Relaxed surfaces of ErCrSi2Co (P4/nmm)

Miller indices refer to the conventional cell with roughly a = 3.9 Å, c = 9.9 Å. A slab's termination, or an adsorbate's site, needn't be the most stable one. Unless it was free, the lattice is the bulk crystal's, which may come from another functional.

A (101) slab (12 Co, 12 Cr, 12 Er and 24 Si atoms), relaxed in r2SCAN:
60
Lattice="3.9237 0 0 0 21.5977 0 0 0 26.1064" pbc="T T F"
Er 0.981 3.627 7.947
Er 0.981 14.426 7.947
Si 2.943 5.786 8.472
Si 2.943 16.585 8.472
Cr 0.981 0.308 8.637
Cr 0.981 11.107 8.637
Co 0.981 6.798 8.842
Co 0.981 17.597 8.842
Si 2.943 1.814 9.002
Si 2.943 12.613 9.002
Si 0.981 8.854 9.75
Si 0.981 19.653 9.75
Co 2.943 3.935 9.836
Co 2.943 14.734 9.836
Cr 2.943 10.382 10.323
Cr 2.943 21.181 10.323
Si 0.981 5.077 10.364
Si 0.981 15.876 10.364
Er 2.943 7.198 11.161
Er 2.943 17.997 11.161
Er 0.981 2.172 11.306
Er 0.981 12.97 11.306
Si 2.943 4.342 12.105
Cr 0.981 9.717 12.131
Si 2.943 15.141 12.105
Cr 0.981 20.516 12.131
Co 0.981 5.413 12.597
Co 0.981 16.212 12.597
Si 2.943 0.432 12.726
Si 2.943 11.231 12.726
Si 0.981 7.516 13.38
Si 0.981 18.315 13.38
Co 2.943 2.534 13.509
Co 2.943 13.333 13.509
Si 0.981 3.605 14.002
Cr 2.943 9.029 13.975
Si 0.981 14.404 14.002
Cr 2.943 19.828 13.975
Er 2.943 5.776 14.8
Er 2.943 16.575 14.8
Er 0.981 0.749 14.945
Er 0.981 11.548 14.945
Si 2.943 2.87 15.742
Si 2.943 13.669 15.742
Cr 0.981 8.365 15.783
Cr 0.981 19.163 15.783
Co 0.981 4.013 16.27
Co 0.981 14.812 16.27
Si 2.943 9.893 16.357
Si 2.943 20.692 16.357
Si 0.981 6.134 17.105
Si 0.981 16.932 17.105
Co 2.943 1.15 17.264
Co 2.943 11.949 17.264
Cr 2.943 7.639 17.47
Cr 2.943 18.438 17.47
Si 0.981 2.162 17.634
Si 0.981 12.961 17.634
Er 2.943 4.32 18.159
Er 2.943 15.119 18.159

A (100) slab (12 Co, 12 Cr, 12 Er and 24 Si atoms), relaxed in r2SCAN:
60
Lattice="3.9237 0 0 0 20.1217 0 0 0 25.0891" pbc="T T F"
Co 0.981 3.92 7.592
Si 2.943 5.017 7.575
Co 0.981 13.981 7.592
Si 2.943 15.078 7.575
Si 0.981 1.676 7.702
Si 0.981 11.737 7.702
Cr 2.943 0.1 7.761
Cr 2.943 10.161 7.761
Er 0.981 7.273 7.861
Er 0.981 17.334 7.861
Co 2.943 6.196 9.542
Co 2.943 16.257 9.542
Er 2.943 2.748 9.594
Si 0.981 4.992 9.625
Si 2.943 8.451 9.643
Cr 0.981 10.055 9.575
Er 2.943 12.809 9.594
Si 0.981 15.053 9.625
Si 2.943 18.512 9.643
Cr 0.981 20.116 9.575
Si 0.981 1.621 11.532
Si 2.943 5.038 11.529
Si 0.981 11.682 11.532
Si 2.943 15.099 11.529
Cr 2.943 0.01 11.597
Co 0.981 3.863 11.586
Er 0.981 7.341 11.584
Cr 2.943 10.071 11.597
Co 0.981 13.924 11.586
Er 0.981 17.402 11.584
Er 2.943 2.72 13.505
Co 2.943 6.197 13.503
Cr 0.981 10.051 13.492
Er 2.943 12.781 13.505
Co 2.943 16.258 13.503
Cr 0.981 20.112 13.492
Si 0.981 5.023 13.56
Si 2.943 8.44 13.557
Si 0.981 15.084 13.56
Si 2.943 18.501 13.557
Si 0.981 1.61 15.446
Si 0.981 11.671 15.446
Cr 2.943 0.006 15.514
Co 0.981 3.865 15.547
Si 2.943 5.069 15.465
Er 0.981 7.313 15.495
Cr 2.943 10.067 15.514
Co 0.981 13.925 15.547
Si 2.943 15.13 15.465
Er 0.981 17.374 15.495
Er 2.943 2.788 17.228
Er 2.943 12.848 17.228
Cr 0.981 9.96 17.328
Cr 0.981 20.021 17.328
Si 2.943 8.385 17.387
Si 2.943 18.446 17.387
Si 0.981 5.044 17.514
Co 2.943 6.141 17.497
Si 0.981 15.105 17.514
Co 2.943 16.202 17.497

A (112) slab (20 Co, 20 Cr, 20 Er and 40 Si atoms, net moment 6.8 μB), relaxed in r2SCAN with the first 28 atoms held:
100
Lattice="5.5489 0 0 0 22.9792 0 0 0 26.2955" pbc="T T F"
Si 2.774 8.067 11.154
Si 2.774 19.557 11.154
Co 2.774 2.709 11.367
Co 2.774 14.199 11.367
Co 0 4.761 12.499
Co 0 16.25 12.499
Si 0 10.892 12.712
Si 0 22.382 12.712
Si 1.387 3.065 13.148
Si 4.162 3.065 13.148
Er 2.774 5.769 13.055
Cr 1.387 8.81 13.148
Cr 4.162 8.81 13.148
Si 1.387 14.555 13.148
Si 4.162 14.555 13.148
Er 2.774 17.258 13.055
Cr 1.387 20.299 13.148
Cr 4.162 20.299 13.148
Er 2.774 0.361 13.241
Er 2.774 11.851 13.241
Si 0 6.727 13.583
Si 0 18.217 13.583
Co 0 1.369 13.797
Co 0 12.859 13.797
Co 2.774 3.421 14.928
Co 2.774 14.911 14.928
Si 2.774 9.552 15.142
Si 2.774 21.042 15.142
Co 5.541 7.076 7.805
Co 0.008 18.566 7.805
Si 5.537 2.045 7.938
Si 0.012 13.535 7.938
Si 1.604 5.639 8.327
Si 3.934 5.63 8.3
Er 2.777 8.37 8.318
Si 1.615 17.119 8.3
Si 3.945 17.128 8.327
Er 2.771 19.86 8.318
Cr 1.399 11.427 8.381
Cr 4.192 11.42 8.416
Cr 1.357 22.909 8.416
Cr 4.15 22.917 8.381
Er 2.763 2.911 8.498
Er 2.785 14.401 8.498
Si 0.015 9.272 8.55
Si 5.534 20.761 8.55
Co 5.547 4.14 8.728
Co 0.002 15.63 8.728
Co 2.786 6.03 10.245
Co 2.763 17.52 10.245
Si 2.779 0.715 10.364
Si 2.77 12.205 10.364
Er 0.012 7.087 10.593
Er 5.537 18.577 10.593
Si 1.317 4.357 10.671
Si 4.24 4.35 10.668
Cr 1.331 10.116 10.651
Cr 4.197 10.114 10.672
Si 1.309 15.84 10.668
Si 4.232 15.847 10.671
Cr 1.352 21.603 10.672
Cr 4.218 21.606 10.651
Er 0.003 1.696 10.882
Er 5.546 13.185 10.882
Er 5.546 4.434 15.413
Er 0.003 15.924 15.413
Si 1.309 1.779 15.627
Si 4.232 1.773 15.624
Cr 1.331 7.503 15.644
Cr 4.197 7.506 15.623
Si 1.317 13.262 15.624
Si 4.24 13.269 15.627
Cr 1.352 18.995 15.623
Cr 4.218 18.993 15.644
Er 0.012 10.532 15.702
Er 5.537 22.022 15.702
Si 2.77 5.415 15.932
Si 2.779 16.904 15.932
Co 2.763 0.1 16.05
Co 2.786 11.589 16.05
Co 0.002 1.99 17.567
Co 5.547 13.479 17.567
Si 0.015 8.348 17.745
Si 5.534 19.837 17.745
Er 2.785 3.219 17.797
Er 2.763 14.708 17.797
Cr 1.399 6.193 17.915
Cr 4.192 6.2 17.879
Cr 1.357 17.689 17.879
Cr 4.15 17.682 17.915
Si 1.615 0.5 17.995
Si 3.945 0.491 17.969
Er 2.777 9.249 17.978
Si 1.604 11.981 17.969
Si 3.934 11.99 17.995
Er 2.771 20.739 17.978
Si 0.012 4.085 18.357
Si 5.537 15.574 18.357
Co 5.541 10.544 18.49
Co 0.008 22.033 18.49

A (001) slab (4 Co, 4 Cr, 4 Er and 8 Si atoms, net moment 1.1 μB), relaxed in r2SCAN with the first 11 atoms held:
20
Lattice="3.9237 0 0 0 3.9237 0 0 0 34.251" pbc="T T F"
Si 2.943 2.943 12.229
Cr 2.943 0.981 13.842
Cr 0.981 2.943 13.842
Si 0.981 0.981 15.455
Er 2.943 2.943 16.55
Co 0.981 0.981 17.701
Si 2.943 0.981 18.873
Si 0.981 2.943 18.873
Co 2.943 2.943 20.044
Er 0.981 0.981 21.195
Si 2.943 2.943 22.29
Co 0.981 0.981 7.628
Si 2.943 0.981 8.774
Si 0.981 2.943 8.764
Co 2.943 2.943 9.983
Er 0.981 0.981 11.129
Cr 2.943 0.981 23.888
Cr 0.981 2.943 23.887
Si 0.981 0.981 25.52
Er 2.943 2.943 26.231

A (102) slab (16 Co, 16 Cr, 16 Er and 32 Si atoms, net moment 1.1 μB), relaxed in r2SCAN:
80
Lattice="3.9237 0 0 0 25.5187 0 0 0 29.2022" pbc="T T F"
Cr 0.981 5.967 7.823
Er 0.981 9.345 8.045
Si 0.981 3.494 8.319
Si 2.943 7.31 8.56
Si 2.943 11.276 9.133
Er 2.943 1.539 9.173
Cr 2.943 4.777 9.206
Si 2.943 24.13 9.357
Co 0.981 12.154 9.766
Co 0.981 24.927 9.939
Co 2.943 9.124 9.955
Co 2.943 21.993 10.057
Cr 0.981 3.623 10.847
Si 0.981 10.085 10.767
Cr 0.981 16.41 10.78
Si 0.981 22.844 10.843
Er 0.981 7.014 10.871
Er 0.981 19.871 10.997
Si 0.981 13.905 11.195
Si 0.981 1.15 11.347
Si 2.943 17.761 11.601
Si 2.943 4.943 11.742
Er 2.943 11.909 12.099
Si 2.943 8.86 12.249
Cr 2.943 15.226 12.167
Cr 2.943 2.466 12.334
Si 2.943 21.704 12.308
Er 2.943 24.691 12.325
Co 0.981 9.783 12.995
Co 2.943 19.534 13.036
Co 2.943 6.736 13.097
Co 0.981 22.565 13.1
Cr 0.981 14.053 13.714
Si 0.981 7.654 13.832
Cr 0.981 1.291 13.885
Er 0.981 17.406 13.879
Si 0.981 20.423 13.884
Er 0.981 4.63 13.986
Si 0.981 11.595 14.316
Si 0.981 24.344 14.493
Si 2.943 15.321 14.709
Si 2.943 2.552 14.886
Er 2.943 9.516 15.216
Cr 2.943 12.856 15.317
Si 2.943 19.242 15.319
Er 2.943 22.259 15.323
Si 2.943 6.492 15.37
Cr 2.943 0.093 15.489
Co 0.981 7.41 16.106
Co 2.943 17.101 16.102
Co 2.943 4.363 16.207
Co 0.981 20.131 16.166
Cr 0.981 11.681 16.868
Er 0.981 14.974 16.877
Si 0.981 17.961 16.894
Si 0.981 5.286 16.953
Cr 0.981 24.439 17.035
Er 0.981 2.238 17.103
Si 0.981 9.203 17.46
Si 0.981 21.904 17.601
Si 2.943 12.997 17.855
Si 2.943 0.242 18.008
Er 2.943 19.794 18.205
Er 2.943 7.133 18.331
Si 2.943 4.061 18.435
Cr 2.943 10.524 18.356
Si 2.943 16.821 18.359
Cr 2.943 23.255 18.422
Co 0.981 17.672 19.145
Co 0.981 5.022 19.248
Co 2.943 14.738 19.263
Co 2.943 1.993 19.437
Si 0.981 15.535 19.845
Cr 0.981 9.369 19.996
Er 0.981 12.607 20.029
Si 0.981 2.87 20.07
Si 0.981 6.836 20.643
Si 2.943 10.652 20.883
Er 2.943 4.802 21.157
Cr 2.943 8.179 21.379

A (111) slab (16 Co, 16 Cr, 16 Er and 32 Si atoms, net moment 0.7 μB), relaxed in r2SCAN:
80
Lattice="5.5489 0 0 0 20.8727 0 0 0 25.9784" pbc="T T F"
Si 1.21 4.065 7.749
Si 4.335 4.066 7.752
Si 0.001 0.223 8.038
Si 2.743 11.044 8.179
Er 2.773 1.416 8.374
Co 5.548 2.38 8.495
Er 0.024 12.035 8.612
Co 2.76 13.225 8.593
Co 2.771 4.897 9.034
Cr 1.406 19.278 9.042
Cr 1.432 9.113 9.144
Cr 4.19 9.093 9.12
Cr 4.153 19.269 9.066
Co 0.032 14.988 9.387
Er 0 6.064 9.596
Si 2.779 7.047 9.739
Er 2.784 16.325 9.719
Si 0.01 17.269 9.784
Si 1.361 3.37 10.159
Si 4.185 3.372 10.16
Si 1.546 13.768 10.446
Si 4.013 13.774 10.427
Si 2.774 20.576 10.73
Si 5.542 10.246 10.906
Er 0 0.764 10.982
Co 2.777 1.907 11.203
Er 2.77 11.212 11.245
Co 5.542 12.437 11.391
Cr 1.396 8.252 11.638
Cr 4.092 8.25 11.626
Cr 1.369 18.61 11.561
Cr 4.186 18.609 11.576
Co 5.547 4.151 11.809
Er 2.763 5.228 12.14
Co 2.784 14.584 12.112
Er 0.003 15.681 12.335
Si 5.529 6.317 12.491
Si 2.774 16.775 12.636
Si 1.378 2.645 12.848
Si 4.171 2.644 12.857
Si 1.396 13.066 13.121
Si 4.152 13.065 13.13
Si 0 19.807 13.343
Si 2.754 9.393 13.487
Er 2.778 0.029 13.644
Er 5.537 10.482 13.839
Co 0.01 1.126 13.866
Co 2.772 11.559 14.17
Cr 4.17 7.457 14.341
Cr 1.318 7.459 14.353
Cr 1.412 17.973 14.402
Cr 4.144 17.972 14.417
Co 2.767 3.273 14.587
Er 5.545 4.497 14.733
Co 0.002 13.802 14.775
Er 2.775 14.946 14.996
Si 2.768 5.463 15.072
Si 0 16.007 15.249
Si 4.321 1.942 15.532
Si 1.238 1.936 15.552
Si 1.41 12.338 15.819
Si 4.135 12.34 15.819
Si 0.004 8.663 16.24
Si 2.785 19.314 16.194
Er 0.01 20.257 16.26
Er 2.775 9.646 16.383
Co 2.806 0.722 16.592
Cr 4.207 6.597 16.834
Cr 1.416 6.617 16.858
Co 5.545 10.813 16.944
Cr 1.378 17.314 16.912
Cr 4.18 17.304 16.936
Co 5.534 2.484 17.386
Er 2.798 3.675 17.367
Co 2.773 13.33 17.484
Er 5.547 14.294 17.604
Si 5.518 4.666 17.799
Si 2.775 15.487 17.94
Si 1.561 11.643 18.226
Si 3.984 11.645 18.229

A (103) slab (20 Co, 20 Cr, 20 Er and 40 Si atoms), relaxed in r2SCAN:
100
Lattice="3.9237 0 0 0 30.9694 0 0 0 26.7519" pbc="T T F"
Si 0.981 7.61 7.749
Si 0.981 23.095 7.749
Si 2.943 2.559 7.77
Cr 0.981 10.147 7.767
Si 2.943 18.043 7.77
Cr 0.981 25.631 7.767
Co 2.943 0.3 8.001
Co 2.943 15.785 8.001
Er 2.943 5.502 8.161
Er 2.943 20.986 8.161
Co 0.981 3.241 8.492
Co 0.981 18.726 8.492
Er 0.981 13.509 8.57
Er 0.981 28.994 8.57
Si 2.943 11.317 8.778
Si 2.943 26.802 8.778
Si 0.981 1.003 8.932
Cr 2.943 8.69 8.881
Si 0.981 16.487 8.932
Cr 2.943 24.175 8.881
Si 0.981 4.683 10.201
Cr 0.981 7.207 10.242
Si 2.943 15.068 10.176
Si 0.981 20.167 10.201
Cr 0.981 22.692 10.242
Si 2.943 30.553 10.176
Co 2.943 12.794 10.511
Co 2.943 28.279 10.511
Er 2.943 2.532 10.765
Er 2.943 18.017 10.765
Er 0.981 10.536 10.969
Er 0.981 26.021 10.969
Co 0.981 0.293 11.094
Co 0.981 15.778 11.094
Cr 2.943 5.778 11.433
Si 2.943 8.328 11.399
Cr 2.943 21.263 11.433
Si 2.943 23.812 11.399
Si 0.981 13.52 11.494
Si 0.981 29.005 11.494
Cr 0.981 4.299 12.706
Si 2.943 12.06 12.711
Cr 0.981 19.784 12.706
Si 2.943 27.545 12.711
Si 0.981 1.758 12.82
Si 0.981 17.242 12.82
Co 2.943 9.808 13.101
Co 2.943 25.293 13.101
Er 2.943 15.039 13.237
Er 2.943 30.524 13.237
Er 0.981 7.554 13.515
Er 0.981 23.038 13.515
Co 0.981 12.785 13.651
Co 0.981 28.269 13.651
Si 2.943 5.351 13.932
Si 2.943 20.835 13.932
Cr 2.943 2.809 14.045
Si 0.981 10.533 14.041
Cr 2.943 18.294 14.045
Si 0.981 26.017 14.041
Cr 0.981 1.33 15.319
Si 2.943 9.073 15.258
Cr 0.981 16.815 15.319
Si 2.943 24.557 15.258
Si 0.981 14.265 15.352
Si 0.981 29.75 15.352
Co 2.943 6.815 15.658
Co 2.943 22.3 15.658
Er 2.943 12.057 15.783
Er 2.943 27.541 15.783
Er 0.981 4.576 15.987
Er 0.981 20.061 15.987
Co 0.981 9.799 16.241
Co 0.981 25.284 16.241
Cr 2.943 15.386 16.51
Cr 2.943 30.871 16.51
Si 2.943 2.426 16.55
Si 0.981 7.525 16.576
Si 2.943 17.91 16.55
Si 0.981 23.009 16.576
Si 2.943 6.106 17.82
Si 2.943 21.59 17.82
Cr 0.981 13.903 17.871
Cr 0.981 29.388 17.871
Si 0.981 11.276 17.974
Si 0.981 26.76 17.974
Er 2.943 9.084 18.182
Er 2.943 24.569 18.182
Co 2.943 3.867 18.259
Co 2.943 19.352 18.259
Er 0.981 1.607 18.591
Er 0.981 17.091 18.591
Co 0.981 6.808 18.751
Co 0.981 22.293 18.751
Si 0.981 4.55 18.982
Cr 2.943 12.446 18.985
Si 2.943 14.983 19.003
Si 0.981 20.034 18.982
Cr 2.943 27.931 18.985
Si 2.943 30.468 19.003

A (201) slab (12 Co, 12 Cr, 12 Er and 24 Si atoms, net moment 2 μB), relaxed in r2SCAN:
60
Lattice="3.9237 0 0 0 20.5006 0 0 0 26.8334" pbc="T T F"
Cr 0.981 19.987 7.842
Si 2.943 1.026 8.052
Co 2.943 3.245 8.352
Er 0.981 12.485 8.435
Si 0.981 4.317 8.531
Si 2.943 14.691 8.557
Co 0.981 15.756 8.77
Er 2.943 6.499 9.234
Si 0.981 17.937 9.318
Cr 0.981 9.319 9.649
Cr 2.943 19.533 9.638
Si 2.943 10.884 9.804
Er 0.981 1.726 10.109
Co 2.943 13.123 10.246
Si 2.943 3.931 10.532
Si 0.981 14.317 10.573
Co 0.981 5.138 10.663
Er 2.943 16.534 10.986
Si 0.981 7.326 11.209
Cr 2.943 8.913 11.443
Cr 0.981 19.182 11.516
Si 2.943 0.285 11.825
Er 0.981 11.613 12.001
Co 2.943 2.478 12.272
Si 0.981 3.636 12.402
Si 2.943 13.884 12.426
Co 0.981 15.029 12.715
Er 2.943 5.877 12.892
Si 0.981 17.23 13.143
Cr 0.981 8.56 13.419
Cr 2.943 18.812 13.414
Si 2.943 10.142 13.69
Er 0.981 0.994 13.942
Co 2.943 12.342 14.119
Si 2.943 3.235 14.431
Si 0.981 13.487 14.407
Co 0.981 4.393 14.562
Er 2.943 15.758 14.832
Si 0.981 6.586 15.008
Cr 2.943 8.19 15.318
Cr 0.981 18.458 15.39
Si 2.943 20.045 15.624
Er 0.981 10.837 15.847
Co 2.943 1.733 16.17
Si 0.981 2.94 16.302
Si 2.943 13.055 16.26
Co 0.981 14.249 16.588
Er 2.943 5.145 16.724
Si 0.981 16.488 17.029
Cr 0.981 7.839 17.195
Cr 2.943 18.052 17.184
Si 2.943 9.435 17.515
Er 0.981 0.372 17.6
Co 2.943 11.615 18.064
Si 2.943 2.554 18.303
Si 0.981 12.681 18.276
Er 2.943 14.887 18.398
Co 0.981 3.626 18.481
Si 0.981 5.845 18.781
Cr 2.943 7.385 18.991

A (110) slab (16 Co, 16 Cr, 16 Er and 32 Si atoms, net moment 0.9 μB), relaxed in r2SCAN with the first 32 atoms held:
80
Lattice="5.5489 0 0 0 20.1217 0 0 0 26.3778" pbc="T T F"
Si 2.774 1.613 11.802
Er 0 2.708 11.802
Co 2.774 3.859 11.802
Co 0 6.202 11.802
Er 2.774 7.353 11.802
Si 0 8.448 11.802
Si 2.774 11.674 11.802
Er 0 12.769 11.802
Co 2.774 13.92 11.802
Co 0 16.263 11.802
Er 2.774 17.414 11.802
Si 0 18.509 11.802
Cr 1.387 0 13.189
Cr 4.162 0 13.189
Si 1.387 5.03 13.189
Si 4.162 5.03 13.189
Cr 1.387 10.061 13.189
Cr 4.162 10.061 13.189
Si 1.387 15.091 13.189
Si 4.162 15.091 13.189
Si 0 1.613 14.576
Er 2.774 2.708 14.576
Co 0 3.859 14.576
Co 2.774 6.202 14.576
Er 0 7.353 14.576
Si 2.774 8.448 14.576
Si 0 11.674 14.576
Er 2.774 12.769 14.576
Co 0 13.92 14.576
Co 2.774 16.263 14.576
Er 0 17.414 14.576
Si 2.774 18.509 14.576
Cr 4.162 0.109 7.835
Cr 1.388 9.952 7.835
Si 1.389 15.093 7.841
Si 4.163 15.09 7.841
Cr 1.387 0.128 7.871
Cr 4.161 9.933 7.871
Si 5.543 1.879 8.947
Si 2.769 8.182 8.947
Co 0.008 4.127 8.989
Co 2.783 5.934 8.989
Si 0.003 11.667 9.001
Co 0.002 13.857 8.987
Co 2.776 16.326 8.987
Si 2.777 18.516 9.001
Er 2.775 2.858 9.129
Er 0 7.203 9.129
Er 2.776 12.767 9.109
Er 0.001 17.415 9.109
Cr 4.211 0.071 10.348
Cr 1.437 9.99 10.348
Cr 1.358 0.055 10.38
Cr 4.133 10.006 10.38
Si 1.387 15.091 10.404
Si 4.161 15.091 10.404
Si 1.395 5.036 10.497
Si 4.169 5.025 10.497
Si 1.384 15.089 15.944
Si 4.158 15.093 15.944
Si 1.385 5.033 15.992
Si 4.159 5.028 15.992
Cr 1.42 10.116 15.983
Cr 4.105 10.13 16.013
Cr 1.33 20.052 16.013
Cr 4.194 20.066 15.983
Si 2.776 1.516 17.244
Er 5.543 2.645 17.25
Er 2.768 7.416 17.25
Si 0.002 8.545 17.244
Er 5.528 12.814 17.206
Er 2.754 17.368 17.206
Co 2.766 3.728 17.446
Co 5.54 6.333 17.446
Si 2.813 11.796 17.36
Si 0.038 18.386 17.36
Co 2.778 14.057 17.501
Co 0.004 16.125 17.501
Si 1.381 5.034 18.51
Si 4.156 5.027 18.51

A (211) slab (28 Co, 28 Cr, 28 Er and 56 Si atoms, net moment 4.1 μB), relaxed in r2SCAN:
140
Lattice="8.7736 0 0 1.7547 20.4254 0 0 0 27.4466" pbc="T T F"
Er 6.737 8.361 7.822
Si 2.204 6.225 8.03
Er 9.134 13.796 7.985
Si 4.538 6.53 8.106
Si 7.413 16.235 8.229
Cr 8.332 1.169 8.323
Si 9.187 9.635 8.437
Cr 4.912 11.329 8.352
Co 6.357 5.246 8.454
Co 9.2 7.402 8.539
Si 5.774 19.869 8.546
Si 6.651 2.972 8.629
Co 2.877 15.349 8.604
Si 3.062 13.048 8.666
Co 5.729 17.646 8.737
Si 9.733 16.421 8.925
Cr 2.181 1.141 9.127
Cr 7.397 11.277 9.084
Er 0.514 4.055 9.276
Er 3.019 8.743 9.423
Er 5.678 14.158 9.499
Er 8.262 18.855 9.519
Cr 4.961 1.395 9.7
Co 3.444 5.397 9.807
Si 7.636 6.447 9.821
Cr 1.373 11.488 9.805
Si 4.136 16.599 9.96
Co 5.507 7.346 10.098
Si 5.683 9.695 10.13
Si 2.194 19.998 10.08
Co 8.206 15.328 10.238
Co 2.214 17.725 10.242
Si 3.153 3.167 10.308
Si 1.484 6.519 10.399
Cr 7.555 1.5 10.632
Si 8.305 13.107 10.567
Cr 3.92 11.577 10.706
Si 6.534 16.759 10.749
Er 5.791 4.295 11.073
Er 2.176 14.427 11.148
Er 8.357 8.951 11.191
Er 4.849 19.205 11.217
Cr 1.362 1.648 11.475
Si 3.954 6.689 11.595
Cr 6.49 11.666 11.598
Si 9.254 16.881 11.569
Co 8.611 5.739 11.722
Si 5.753 0.059 11.778
Si 2.172 10.115 11.866
Co 4.866 15.686 11.876
Si 8.435 3.466 12.064
Si 6.605 6.845 12.128
Co 2.034 7.836 12.097
Si 4.784 13.447 12.229
Co 7.502 18.236 12.188
Cr 4.003 1.822 12.322
Si 3.079 17.052 12.339
Cr 9.202 11.841 12.524
Er 2.258 4.592 12.754
Er 10.123 19.491 12.841
Er 4.784 9.22 12.909
Er 7.449 14.694 12.933
Cr 6.655 1.992 13.195
Si 5.725 17.232 13.308
Cr 3.027 12.01 13.356
Si 2.213 0.346 13.494
Co 5.059 6.04 13.54
Si 9.212 7.017 13.47
Co 10.143 16.057 13.51
Si 7.401 10.387 13.615
Si 4.882 3.745 13.831
Co 7.224 8.092 13.907
Co 3.894 18.501 13.937
Si 3.071 7.115 13.976
Si 1.297 13.786 13.952
Cr 0.483 2.122 14.091
Si 8.312 17.326 14.139
Cr 5.628 12.14 14.252
Er 7.499 4.912 14.538
Er 6.589 19.864 14.514
Er 3.915 15.067 14.606
Er 1.252 9.54 14.692
Cr 3.081 2.291 14.922
Cr 8.28 12.31 15.124
Si 2.185 17.505 15.108
Si 7.498 0.685 15.217
Co 1.476 6.296 15.349
Si 5.678 7.287 15.318
Co 6.535 16.322 15.259
Si 3.848 10.666 15.382
Si 1.338 4.017 15.581
Co 9.172 18.871 15.57
Co 3.671 8.393 15.724
Si 6.53 14.073 15.668
Cr 5.793 2.466 15.848
Si 8.329 7.443 15.852
Si 4.783 17.677 15.878
Cr 2.147 12.484 15.972
Er 9.188 15.353 16.23
Er 3.926 5.181 16.256
Er 3.088 20.13 16.299
Er 6.492 9.837 16.373
Cr 8.363 2.555 16.74
Si 7.504 17.799 16.697
Cr 4.728 12.632 16.815
Si 3.978 1.025 16.88
Si 2.026 7.613 17.047
Si 9.13 10.965 17.138
Co 3.05 16.832 17.205
Co 5.831 19.229 17.209
Si 6.6 4.437 17.316
Co 6.776 6.786 17.349
Si 3.07 14.559 17.366
Si 9.901 17.958 17.487
Cr 2.136 2.644 17.642
Si 4.647 7.685 17.625
Co 8.839 8.735 17.639
Cr 7.322 12.737 17.746
Er 5.776 15.702 17.928
Er 8.36 20.4 17.948
Er 0.491 5.389 18.023
Er 2.996 10.077 18.17
Cr 1.328 12.991 18.32
Cr 4.886 2.855 18.363
Si 4.304 18.137 18.522
Co 8.308 16.911 18.709
Si 0.448 1.084 18.78
Si 5.632 11.16 18.818
Co 2.387 19.208 18.842
Co 3.083 6.73 18.908
Si 8.264 14.689 18.9
Si 3.096 4.497 19.01
Co 5.926 8.886 18.993
Cr 7.371 2.803 19.095
Cr 3.951 12.963 19.124
Si 6.625 18.323 19.218
Si 7.745 7.602 19.341
Si 1.305 7.907 19.416
Er 3.149 0.336 19.461
Er 5.546 5.771 19.624

A (113) slab (20 Co, 20 Cr, 20 Er and 40 Si atoms, net moment 5.1 μB), relaxed in r2SCAN with the first 36 atoms held:
100
Lattice="5.5489 0 0 0 26.115 0 0 0 26.7916" pbc="T T F"
Si 2.774 10.93 11.299
Si 0 23.988 11.299
Er 2.774 2.971 11.915
Er 0 16.028 11.915
Co 0 7.432 12.005
Co 2.774 20.489 12.005
Si 1.387 5.644 12.327
Si 4.162 5.644 12.327
Si 1.387 18.702 12.327
Si 4.162 18.702 12.327
Co 0 3.857 12.649
Co 2.774 16.915 12.649
Er 2.774 8.318 12.738
Er 0 21.376 12.738
Si 2.774 0.359 13.355
Si 0 9.162 13.436
Cr 1.387 11.289 13.396
Cr 4.162 11.289 13.396
Si 0 13.416 13.355
Si 2.774 22.219 13.436
Cr 1.387 24.346 13.396
Cr 4.162 24.346 13.396
Er 0 1.202 14.053
Co 2.774 5.663 14.143
Er 2.774 14.26 14.053
Co 0 18.72 14.143
Si 1.387 3.876 14.465
Si 4.162 3.876 14.465
Si 1.387 16.933 14.465
Si 4.162 16.933 14.465
Co 2.774 2.089 14.787
Co 0 15.146 14.787
Er 0 6.55 14.876
Er 2.774 19.607 14.876
Si 2.774 11.648 15.493
Si 0 24.705 15.493
Si 4.676 22.307 7.368
Er 0.049 19.644 7.869
Co 3.035 23.667 7.981
Si 1.329 22.259 8.143
Co 3.142 21.086 8.433
Er 0.063 24.91 8.562
Si 0.013 16.971 9.033
Si 2.804 25.737 8.966
Cr 1.41 1.76 9.186
Cr 4.153 1.765 9.206
Si 2.774 3.937 9.16
Si 0.009 12.761 9.241
Cr 1.384 14.837 9.186
Cr 4.186 14.839 9.189
Er 2.797 17.817 9.826
Co 5.308 22.256 9.754
Er 5.542 4.661 9.869
Co 2.748 8.939 10.034
Si 1.158 7.387 10.064
Si 4.35 7.381 10.104
Si 1.471 20.589 10.144
Si 4.134 20.419 10.282
Co 2.755 5.826 10.376
Co 0.086 18.752 10.446
Er 5.54 10.163 10.621
Er 2.738 23.205 10.655
Cr 1.439 0.009 11.182
Cr 4.139 0.006 11.207
Cr 1.422 13.045 11.247
Cr 4.136 13.049 11.245
Si 2.782 15.191 11.233
Si 0.006 2.116 11.267
Cr 1.422 9.533 15.545
Cr 4.136 9.529 15.546
Si 0.006 20.462 15.525
Si 2.782 7.387 15.558
Cr 1.439 22.569 15.61
Cr 4.139 22.572 15.584
Er 2.738 25.488 16.137
Er 5.54 12.415 16.17
Co 0.086 3.826 16.346
Co 2.755 16.752 16.416
Si 4.134 2.159 16.51
Si 1.471 1.989 16.647
Si 1.158 15.191 16.728
Si 4.35 15.196 16.688
Co 2.748 13.639 16.757
Er 5.542 17.916 16.923
Co 5.308 0.321 17.038
Er 2.797 4.761 16.966
Cr 1.384 7.741 17.605
Cr 4.186 7.739 17.602
Si 0.009 9.817 17.55
Si 2.774 18.641 17.631
Cr 1.41 20.818 17.606
Cr 4.153 20.813 17.586
Si 0.013 5.607 17.759
Si 2.804 22.956 17.826
Er 0.063 23.782 18.229
Co 3.142 1.492 18.358
Si 1.329 0.319 18.649
Co 3.035 25.026 18.811
Er 0.049 2.934 18.922
Si 4.676 0.271 19.423
